Relaxed structures from a DFT study of the bcc Mo(110) / L12 Al3Lu(111) junction

They can include metastable forms and reference structures, such as a clean host or a free molecule. Learned potentials proposed many of the starting structures, and made any amorphous part.

The stack (60 Al, 20 Lu and 90 Mo atoms), relaxed in r2SCAN under constraints:
170
Lattice="10.3198 0 0 -0.2375 11.9288 0 0 0 34" pbc="T T F"
Mo 1.42 0.663 6.5
Mo 6.58 0.663 6.5
Mo 4.26 1.988 6.5
Mo 9.42 1.988 6.5
Mo 1.941 3.314 6.5
Mo 7.101 3.314 6.5
Mo 4.781 4.639 6.5
Mo 9.941 4.639 6.5
Mo 2.461 5.964 6.5
Mo 7.621 5.964 6.5
Mo 0.142 7.29 6.5
Mo 5.301 7.29 6.5
Mo 2.982 8.615 6.5
Mo 8.142 8.615 6.5
Mo 0.662 9.941 6.5
Mo 5.822 9.941 6.5
Mo 3.502 11.266 6.5
Mo 8.662 11.266 6.5
Mo 0 0 8.756
Mo 5.16 0 8.756
Mo 2.84 1.325 8.756
Mo 8 1.325 8.756
Mo 0.521 2.651 8.756
Mo 5.68 2.651 8.756
Mo 3.361 3.976 8.756
Mo 8.521 3.976 8.756
Mo 1.041 5.302 8.756
Mo 6.201 5.302 8.756
Mo 3.881 6.627 8.756
Mo 9.041 6.627 8.756
Mo 1.562 7.953 8.756
Mo 6.722 7.953 8.756
Mo 4.402 9.278 8.756
Mo 9.562 9.278 8.756
Mo 2.082 10.603 8.756
Mo 7.242 10.603 8.756
Mo 1.418 0.667 11.009
Mo 6.575 0.666 11.012
Mo 4.26 1.991 11.021
Mo 9.416 1.989 11.009
Mo 1.939 3.315 11.014
Mo 7.1 3.314 11.016
Mo 4.781 4.638 11.021
Mo 9.944 4.64 11.012
Mo 2.465 5.962 11.017
Mo 7.623 5.962 11.008
Mo 0.141 7.29 11.017
Mo 5.307 7.288 11.005
Mo 2.983 8.611 11.01
Mo 8.142 8.612 11.011
Mo 0.662 9.941 11.01
Mo 5.821 9.945 11.011
Mo 3.498 11.267 11.004
Mo 8.664 11.266 11.015
Mo 6.729 7.943 13.248
Mo 4.404 9.277 13.235
Mo 2.078 10.604 13.246
Mo 7.245 10.601 13.246
Mo 5.156 0.007 13.273
Mo 2.847 1.322 13.257
Mo 8.001 1.33 13.262
Mo 5.674 2.65 13.284
Mo 0.522 2.651 13.256
Mo 3.373 3.979 13.293
Mo 8.52 3.983 13.256
Mo 1.043 5.3 13.264
Mo 6.196 5.306 13.265
Mo 3.885 6.627 13.274
Mo 9.055 6.631 13.267
Mo 1.553 7.954 13.257
Mo 9.561 9.28 13.276
Mo 10.073 11.926 13.253
Mo 1.379 0.638 15.48
Mo 6.509 0.599 15.474
Mo 9.366 1.974 15.491
Mo 1.903 3.275 15.479
Mo 7.12 3.344 15.487
Mo 9.988 4.644 15.515
Mo 2.541 6.033 15.482
Mo 7.665 5.983 15.508
Mo 0.181 7.283 15.535
Mo 5.324 7.315 15.502
Mo 8.167 8.635 15.487
Mo 2.989 8.659 15.483
Mo 0.647 9.931 15.489
Mo 5.827 9.902 15.46
Mo 3.488 11.239 15.49
Mo 8.621 11.277 15.537
Mo 4.228 1.977 15.603
Mo 4.786 4.646 15.573
Al 9.973 0.351 17.741
Al 1.815 7.797 17.741
Al 4.417 9.253 17.703
Al 9.572 9.303 17.727
Al 7.085 10.742 17.732
Al 4.768 0.307 17.759
Al 2.182 1.793 17.789
Al 9.703 3.307 17.814
Al 6.935 4.796 17.802
Al 9.422 6.189 17.782
Al 4.313 6.339 17.781
Al 4.558 3.25 17.938
Lu 7.284 1.769 17.972
Lu 1.827 4.814 17.971
Lu 6.942 7.784 17.974
Lu 1.918 10.758 17.972
Lu 0.125 7.77 20.233
Lu 5.293 10.747 20.232
Al 8.095 0.306 20.32
Al 2.949 0.357 20.294
Lu 0.315 1.81 20.262
Al 5.461 1.815 20.301
Al 2.842 3.302 20.303
Al 8.001 3.336 20.292
Al 0.162 4.793 20.32
Lu 5.339 4.811 20.303
Al 2.741 6.327 20.273
Al 7.903 6.262 20.285
Al 5.257 7.784 20.3
Al 2.714 9.245 20.296
Al 7.888 9.306 20.271
Al 0.101 10.767 20.265
Al 1.178 0.328 22.688
Al 6.336 0.317 22.693
Lu 3.725 1.824 22.685
Al 8.892 1.817 22.695
Al 1.098 3.302 22.704
Al 6.27 3.306 22.696
Al 3.643 4.802 22.699
Lu 8.804 4.807 22.689
Al 1.028 6.303 22.693
Al 6.191 6.29 22.707
Lu 3.587 7.782 22.682
Al 8.756 7.783 22.682
Al 0.985 9.267 22.683
Al 6.142 9.284 22.69
Al 3.56 10.766 22.69
Lu 8.711 10.76 22.677
Al 4.605 0.333 25.101
Al 9.765 0.333 25.101
Al 1.995 1.824 25.101
Lu 7.155 1.824 25.101
Al 4.546 3.315 25.101
Al 9.706 3.315 25.101
Lu 1.936 4.806 25.101
Al 7.096 4.806 25.101
Al 4.486 6.297 25.101
Al 9.646 6.297 25.101
Al 1.877 7.789 25.101
Lu 7.037 7.789 25.101
Al 4.427 9.28 25.101
Al 9.587 9.28 25.101
Lu 1.817 10.771 25.101
Al 6.977 10.771 25.101
Al 2.885 0.334 27.49
Al 8.045 0.334 27.49
Lu 0.276 1.825 27.49
Al 5.435 1.825 27.49
Al 2.826 3.317 27.49
Al 7.986 3.317 27.49
Al 0.216 4.808 27.49
Lu 5.376 4.808 27.49
Al 2.766 6.299 27.49
Al 7.926 6.299 27.49
Lu 0.157 7.79 27.49
Al 5.317 7.79 27.49
Al 2.707 9.281 27.49
Al 7.867 9.281 27.49
Al 0.097 10.772 27.49
Lu 5.257 10.772 27.49

The stack (60 Al, 20 Lu and 89 Mo atoms), relaxed in r2SCAN under constraints:
169
Lattice="10.3198 0 0 -0.2375 11.9288 0 0 0 34" pbc="T T F"
Mo 1.42 0.663 6.5
Mo 6.58 0.663 6.5
Mo 4.26 1.988 6.5
Mo 9.42 1.988 6.5
Mo 1.941 3.314 6.5
Mo 7.101 3.314 6.5
Mo 4.781 4.639 6.5
Mo 9.941 4.639 6.5
Mo 2.461 5.964 6.5
Mo 7.621 5.964 6.5
Mo 0.142 7.29 6.5
Mo 5.301 7.29 6.5
Mo 2.982 8.615 6.5
Mo 8.142 8.615 6.5
Mo 0.662 9.941 6.5
Mo 5.822 9.941 6.5
Mo 3.502 11.266 6.5
Mo 8.662 11.266 6.5
Mo 0 0 8.756
Mo 5.16 0 8.756
Mo 2.84 1.325 8.756
Mo 8 1.325 8.756
Mo 0.521 2.651 8.756
Mo 5.68 2.651 8.756
Mo 3.361 3.976 8.756
Mo 8.521 3.976 8.756
Mo 1.041 5.302 8.756
Mo 6.201 5.302 8.756
Mo 3.881 6.627 8.756
Mo 9.041 6.627 8.756
Mo 1.562 7.953 8.756
Mo 6.722 7.953 8.756
Mo 4.402 9.278 8.756
Mo 9.562 9.278 8.756
Mo 2.082 10.603 8.756
Mo 7.242 10.603 8.756
Mo 1.42 0.665 11.013
Mo 6.584 0.659 11.016
Mo 4.257 1.988 11.017
Mo 9.423 1.989 11.009
Mo 1.937 3.318 11.02
Mo 7.102 3.308 11.013
Mo 4.785 4.639 11.002
Mo 9.938 4.637 11.008
Mo 2.459 5.96 11.006
Mo 7.625 5.967 11.011
Mo 0.137 7.291 11.006
Mo 5.301 7.289 11.003
Mo 2.972 8.615 11.011
Mo 8.14 8.619 11.011
Mo 0.661 9.944 11.016
Mo 5.82 9.939 11.005
Mo 3.502 11.269 11.01
Mo 8.664 11.262 11.03
Mo 8.517 3.987 13.246
Mo 6.187 5.298 13.235
Mo 3.865 6.62 13.23
Mo 6.736 7.942 13.238
Mo 4.418 9.272 13.231
Mo 10.312 0.011 13.265
Mo 2.85 1.331 13.27
Mo 8.008 1.327 13.278
Mo 0.515 2.656 13.264
Mo 5.664 2.651 13.26
Mo 3.351 3.981 13.267
Mo 1.012 5.336 13.273
Mo 9.036 6.635 13.277
Mo 1.555 7.948 13.278
Mo 9.576 9.247 13.292
Mo 2.091 10.613 13.251
Mo 7.266 10.597 13.281
Mo 4.938 11.922 13.262
Mo 5.246 7.243 15.443
Mo 0.746 9.997 15.44
Mo 1.456 0.665 15.501
Mo 6.663 0.7 15.474
Mo 4.268 1.972 15.533
Mo 9.41 2.04 15.49
Mo 1.923 3.345 15.48
Mo 7.071 3.341 15.472
Mo 4.709 4.643 15.473
Mo 9.927 4.691 15.5
Mo 7.6 5.935 15.486
Mo 2.356 5.972 15.481
Mo 8.135 8.542 15.543
Mo 2.955 8.594 15.455
Mo 5.859 9.865 15.46
Mo 3.574 11.262 15.488
Mo 8.694 11.239 15.561
Al 8.36 0.978 17.744
Al 5.907 2.419 17.727
Al 3.356 3.888 17.712
Al 8.485 3.875 17.681
Al 3.47 6.902 17.679
Lu 0.686 8.175 17.668
Al 3.161 0.842 17.757
Al 0.974 5.27 17.755
Al 8.407 6.928 17.826
Al 5.966 8.352 17.76
Al 3.006 9.938 17.773
Al 0.43 11.328 17.784
Lu 5.958 5.366 17.941
Al 8.331 9.815 17.881
Lu 5.586 11.376 17.929
Lu 0.682 2.386 17.95
Al 1.624 0.867 20.24
Al 6.779 0.942 20.232
Lu 4.179 2.382 20.206
Al 1.623 3.91 20.233
Al 4.136 5.394 20.212
Lu 9.351 5.362 20.167
Al 1.568 6.874 20.202
Al 6.748 6.908 20.236
Lu 4.098 8.373 20.203
Al 9.275 8.358 20.2
Al 1.434 9.839 20.168
Al 6.635 9.842 20.237
Al 9.292 2.4 20.254
Al 6.77 3.86 20.253
Al 3.93 11.338 20.265
Lu 9.127 11.363 20.256
Al 5.061 0.913 22.645
Al 2.477 2.398 22.64
Lu 7.623 2.396 22.633
Al 5.024 3.889 22.635
Al 10.182 3.905 22.633
Lu 2.428 5.387 22.611
Al 7.604 5.386 22.628
Al 4.97 6.884 22.633
Al 10.138 6.87 22.619
Al 2.356 8.362 22.622
Lu 7.526 8.371 22.62
Al 4.889 9.846 22.644
Al 10.064 9.843 22.629
Lu 2.27 11.338 22.622
Al 7.439 11.344 22.646
Al 10.229 0.907 22.65
Al 3.361 0.914 25.041
Al 8.521 0.914 25.041
Lu 0.752 2.405 25.041
Al 5.912 2.405 25.041
Al 3.302 3.896 25.041
Al 8.462 3.896 25.041
Al 0.692 5.387 25.041
Lu 5.852 5.387 25.041
Al 3.243 6.878 25.041
Al 8.402 6.878 25.041
Lu 0.633 8.369 25.041
Al 5.793 8.369 25.041
Al 3.183 9.861 25.041
Al 8.343 9.861 25.041
Al 0.574 11.352 25.041
Lu 5.733 11.352 25.041
Al 1.642 0.915 27.43
Al 6.801 0.915 27.43
Lu 4.192 2.406 27.43
Al 9.352 2.406 27.43
Al 1.582 3.897 27.43
Al 6.742 3.897 27.43
Al 4.132 5.389 27.43
Lu 9.292 5.389 27.43
Al 1.523 6.88 27.43
Al 6.683 6.88 27.43
Lu 4.073 8.371 27.43
Al 9.233 8.371 27.43
Al 1.463 9.862 27.43
Al 6.623 9.862 27.43
Al 4.014 11.353 27.43
Lu 9.174 11.353 27.43

The stack (60 Al, 20 Lu and 89 Mo atoms), relaxed in r2SCAN under constraints:
169
Lattice="10.3198 0 0 -0.2375 11.9288 0 0 0 34" pbc="T T F"
Mo 1.42 0.663 6.5
Mo 6.58 0.663 6.5
Mo 4.26 1.988 6.5
Mo 9.42 1.988 6.5
Mo 1.941 3.314 6.5
Mo 7.101 3.314 6.5
Mo 4.781 4.639 6.5
Mo 9.941 4.639 6.5
Mo 2.461 5.964 6.5
Mo 7.621 5.964 6.5
Mo 0.142 7.29 6.5
Mo 5.301 7.29 6.5
Mo 2.982 8.615 6.5
Mo 8.142 8.615 6.5
Mo 0.662 9.941 6.5
Mo 5.822 9.941 6.5
Mo 3.502 11.266 6.5
Mo 8.662 11.266 6.5
Mo 0 0 8.756
Mo 5.16 0 8.756
Mo 2.84 1.325 8.756
Mo 8 1.325 8.756
Mo 0.521 2.651 8.756
Mo 5.68 2.651 8.756
Mo 3.361 3.976 8.756
Mo 8.521 3.976 8.756
Mo 1.041 5.302 8.756
Mo 6.201 5.302 8.756
Mo 3.881 6.627 8.756
Mo 9.041 6.627 8.756
Mo 1.562 7.953 8.756
Mo 6.722 7.953 8.756
Mo 4.402 9.278 8.756
Mo 9.562 9.278 8.756
Mo 2.082 10.603 8.756
Mo 7.242 10.603 8.756
Mo 1.418 0.662 11.009
Mo 6.577 0.665 11.007
Mo 4.257 1.992 11.006
Mo 9.412 1.986 11.025
Mo 1.94 3.31 11.006
Mo 7.101 3.316 11.016
Mo 4.782 4.634 11.026
Mo 9.942 4.639 11.007
Mo 2.463 5.96 11.012
Mo 7.62 5.965 11.01
Mo 0.139 7.29 11.013
Mo 5.301 7.292 11.008
Mo 2.981 8.613 11.013
Mo 8.135 8.623 11.017
Mo 0.663 9.945 11.004
Mo 5.82 9.94 11.003
Mo 3.504 11.27 11.011
Mo 8.661 11.266 11.014
Mo 2.85 1.323 13.248
Mo 0.539 2.647 13.249
Mo 1.546 7.951 13.246
Mo 4.392 9.288 13.242
Mo 2.071 10.607 13.245
Mo 5.159 0.003 13.254
Mo 7.999 1.323 13.309
Mo 5.701 2.623 13.279
Mo 3.385 3.976 13.272
Mo 8.534 3.985 13.257
Mo 1.056 5.288 13.261
Mo 6.187 5.316 13.257
Mo 3.882 6.632 13.273
Mo 9.044 6.63 13.25
Mo 6.712 7.964 13.25
Mo 9.551 9.287 13.266
Mo 7.223 10.645 13.279
Mo 10.07 11.927 13.261
Mo 7.209 3.401 15.436
Mo 1.392 0.649 15.487
Mo 4.323 1.93 15.475
Mo 9.407 1.978 15.5
Mo 2.013 3.262 15.505
Mo 4.823 4.615 15.543
Mo 9.987 4.651 15.491
Mo 2.504 5.986 15.471
Mo 7.623 5.993 15.482
Mo 0.123 7.26 15.488
Mo 5.263 7.331 15.478
Mo 2.92 8.625 15.479
Mo 8.101 8.616 15.474
Mo 0.574 9.914 15.459
Mo 5.78 9.986 15.464
Mo 3.471 11.235 15.493
Mo 8.561 11.252 15.546
Lu 6.727 1.707 17.641
Al 6.614 4.845 17.743
Al 9.166 6.324 17.715
Al 4.03 6.435 17.711
Al 1.59 7.881 17.711
Al 9.375 9.341 17.703
Al 4.208 9.378 17.665
Al 9.555 0.418 17.813
Al 4.086 0.556 17.834
Al 1.548 1.942 17.829
Al 3.987 3.351 17.796
Al 9.126 3.452 17.764
Al 6.974 10.71 17.756
Lu 1.419 4.927 17.939
Lu 6.692 7.828 17.945
Lu 1.581 10.821 17.948
Al 7.704 0.417 20.194
Al 2.548 0.454 20.249
Al 5.06 1.904 20.19
Al 2.438 3.377 20.236
Al 7.557 3.374 20.153
Lu 4.958 4.893 20.218
Al 7.554 6.33 20.243
Al 2.397 6.416 20.233
Lu 10.126 7.846 20.194
Al 4.919 7.872 20.23
Al 7.554 9.365 20.242
Lu 4.95 10.844 20.154
Al 10.061 10.857 20.228
Lu 10.201 1.92 20.264
Al 10.075 4.882 20.26
Al 2.387 9.334 20.263
Al 0.802 0.418 22.646
Al 5.961 0.411 22.616
Lu 3.349 1.915 22.623
Al 8.485 1.9 22.635
Al 5.885 3.39 22.625
Al 3.277 4.887 22.636
Lu 8.422 4.872 22.62
Al 0.662 6.384 22.644
Al 5.832 6.374 22.635
Lu 3.233 7.865 22.629
Al 8.405 7.865 22.641
Al 0.627 9.353 22.636
Al 5.784 9.373 22.623
Al 3.203 10.856 22.627
Lu 8.341 10.858 22.615
Al 0.718 3.394 22.655
Al 4.235 0.418 25.041
Al 9.395 0.418 25.041
Al 1.626 1.909 25.041
Lu 6.785 1.909 25.041
Al 4.176 3.4 25.041
Al 9.336 3.4 25.041
Lu 1.566 4.892 25.041
Al 6.726 4.892 25.041
Al 4.116 6.383 25.041
Al 9.276 6.383 25.041
Al 1.507 7.874 25.041
Lu 6.667 7.874 25.041
Al 4.057 9.365 25.041
Al 9.217 9.365 25.041
Lu 1.447 10.856 25.041
Al 6.607 10.856 25.041
Al 2.515 0.42 27.431
Al 7.675 0.42 27.431
Al 5.066 1.911 27.431
Lu 10.226 1.911 27.431
Al 2.456 3.402 27.431
Al 7.616 3.402 27.431
Lu 5.006 4.893 27.431
Al 10.166 4.893 27.431
Al 2.397 6.384 27.431
Al 7.557 6.384 27.431
Al 4.947 7.875 27.431
Lu 10.107 7.875 27.431
Al 2.337 9.366 27.431
Al 7.497 9.366 27.431
Lu 4.888 10.857 27.431
Al 10.047 10.857 27.431

One of the parted halves (90 Mo atoms), relaxed in r2SCAN with the first 36 atoms held:
90
Lattice="10.3198 0 0 -0.2375 11.9288 0 0 0 34" pbc="T T F"
Mo 1.42 0.663 6.5
Mo 6.58 0.663 6.5
Mo 4.26 1.988 6.5
Mo 9.42 1.988 6.5
Mo 1.941 3.314 6.5
Mo 7.101 3.314 6.5
Mo 4.781 4.639 6.5
Mo 9.941 4.639 6.5
Mo 2.461 5.964 6.5
Mo 7.621 5.964 6.5
Mo 0.142 7.29 6.5
Mo 5.301 7.29 6.5
Mo 2.982 8.615 6.5
Mo 8.142 8.615 6.5
Mo 0.662 9.941 6.5
Mo 5.822 9.941 6.5
Mo 3.502 11.266 6.5
Mo 8.662 11.266 6.5
Mo 0 0 8.756
Mo 5.16 0 8.756
Mo 2.84 1.325 8.756
Mo 8 1.325 8.756
Mo 0.521 2.651 8.756
Mo 5.68 2.651 8.756
Mo 3.361 3.976 8.756
Mo 8.521 3.976 8.756
Mo 1.041 5.302 8.756
Mo 6.201 5.302 8.756
Mo 3.881 6.627 8.756
Mo 9.041 6.627 8.756
Mo 1.562 7.953 8.756
Mo 6.722 7.953 8.756
Mo 4.402 9.278 8.756
Mo 9.562 9.278 8.756
Mo 2.082 10.603 8.756
Mo 7.242 10.603 8.756
Mo 1.42 0.663 11.012
Mo 6.58 0.663 11.012
Mo 4.261 1.988 11.012
Mo 9.42 1.988 11.012
Mo 1.941 3.314 11.012
Mo 7.101 3.313 11.012
Mo 4.781 4.639 11.012
Mo 9.941 4.639 11.012
Mo 2.461 5.964 11.012
Mo 7.621 5.964 11.012
Mo 0.142 7.29 11.012
Mo 5.302 7.29 11.012
Mo 2.982 8.615 11.012
Mo 8.142 8.615 11.012
Mo 0.662 9.94 11.012
Mo 5.822 9.941 11.012
Mo 3.503 11.266 11.012
Mo 8.662 11.266 11.012
Mo 0 -0.001 13.274
Mo 5.16 0 13.274
Mo 2.841 1.325 13.274
Mo 8 1.325 13.274
Mo 0.521 2.651 13.274
Mo 5.681 2.651 13.274
Mo 3.361 3.976 13.274
Mo 8.521 3.976 13.274
Mo 1.041 5.302 13.273
Mo 6.201 5.301 13.274
Mo 3.882 6.627 13.273
Mo 9.042 6.626 13.274
Mo 1.562 7.952 13.273
Mo 6.722 7.952 13.274
Mo 4.402 9.278 13.274
Mo 9.562 9.278 13.274
Mo 2.082 10.603 13.273
Mo 7.242 10.603 13.274
Mo 1.421 0.662 15.437
Mo 6.581 0.662 15.437
Mo 4.261 1.988 15.438
Mo 9.421 1.988 15.436
Mo 1.941 3.313 15.436
Mo 7.101 3.314 15.437
Mo 4.781 4.639 15.437
Mo 9.942 4.64 15.438
Mo 2.462 5.964 15.437
Mo 7.622 5.963 15.437
Mo 0.143 7.289 15.437
Mo 5.302 7.289 15.437
Mo 2.982 8.614 15.437
Mo 8.142 8.615 15.436
Mo 0.663 9.941 15.436
Mo 5.822 9.941 15.437
Mo 3.502 11.266 15.437
Mo 8.663 11.266 15.438

One of the parted halves (60 Al and 20 Lu atoms), relaxed in r2SCAN with the first 32 atoms held:
80
Lattice="10.3198 0 0 -0.2375 11.9288 0 0 0 34" pbc="T T F"
Al 4.605 0.333 25.101
Al 9.765 0.333 25.101
Al 1.995 1.824 25.101
Lu 7.155 1.824 25.101
Al 4.546 3.315 25.101
Al 9.706 3.315 25.101
Lu 1.936 4.806 25.101
Al 7.096 4.806 25.101
Al 4.486 6.297 25.101
Al 9.646 6.297 25.101
Al 1.877 7.789 25.101
Lu 7.037 7.789 25.101
Al 4.427 9.28 25.101
Al 9.587 9.28 25.101
Lu 1.817 10.771 25.101
Al 6.977 10.771 25.101
Al 2.885 0.334 27.49
Al 8.045 0.334 27.49
Lu 0.276 1.825 27.49
Al 5.435 1.825 27.49
Al 2.826 3.317 27.49
Al 7.986 3.317 27.49
Al 0.216 4.808 27.49
Lu 5.376 4.808 27.49
Al 2.766 6.299 27.49
Al 7.926 6.299 27.49
Lu 0.157 7.79 27.49
Al 5.317 7.79 27.49
Al 2.707 9.281 27.49
Al 7.867 9.281 27.49
Al 0.097 10.772 27.49
Lu 5.257 10.772 27.49
Al 9.743 0.258 17.803
Al 4.553 0.392 17.826
Al 2.08 1.793 17.811
Al 4.524 3.24 17.803
Al 9.654 3.374 17.826
Al 7.181 4.775 17.812
Al 9.624 6.222 17.804
Al 4.435 6.356 17.826
Al 1.962 7.757 17.812
Al 4.406 9.205 17.803
Al 9.535 9.339 17.826
Al 7.062 10.739 17.812
Lu 7.159 1.797 17.911
Lu 1.94 4.779 17.912
Lu 7.041 7.762 17.912
Lu 1.822 10.744 17.912
Al 2.9 0.348 20.266
Al 8.069 0.292 20.269
Lu 0.278 1.818 20.282
Al 5.407 1.818 20.265
Al 2.849 3.274 20.27
Al 8 3.33 20.266
Al 0.188 4.8 20.265
Lu 5.379 4.8 20.281
Al 2.781 6.312 20.267
Al 7.95 6.257 20.27
Lu 0.16 7.782 20.281
Al 5.288 7.782 20.265
Al 2.73 9.239 20.27
Al 7.882 9.295 20.267
Al 0.069 10.764 20.265
Lu 5.26 10.765 20.28
Al 1.169 0.324 22.687
Al 6.329 0.332 22.688
Lu 3.717 1.818 22.693
Al 8.873 1.818 22.687
Al 1.11 3.314 22.688
Al 6.269 3.306 22.687
Al 3.653 4.801 22.687
Lu 8.818 4.8 22.693
Al 1.05 6.289 22.686
Al 6.211 6.296 22.688
Lu 3.599 7.783 22.693
Al 8.754 7.783 22.687
Al 0.991 9.278 22.688
Al 6.151 9.271 22.686
Al 3.535 10.765 22.687
Lu 8.699 10.765 22.693
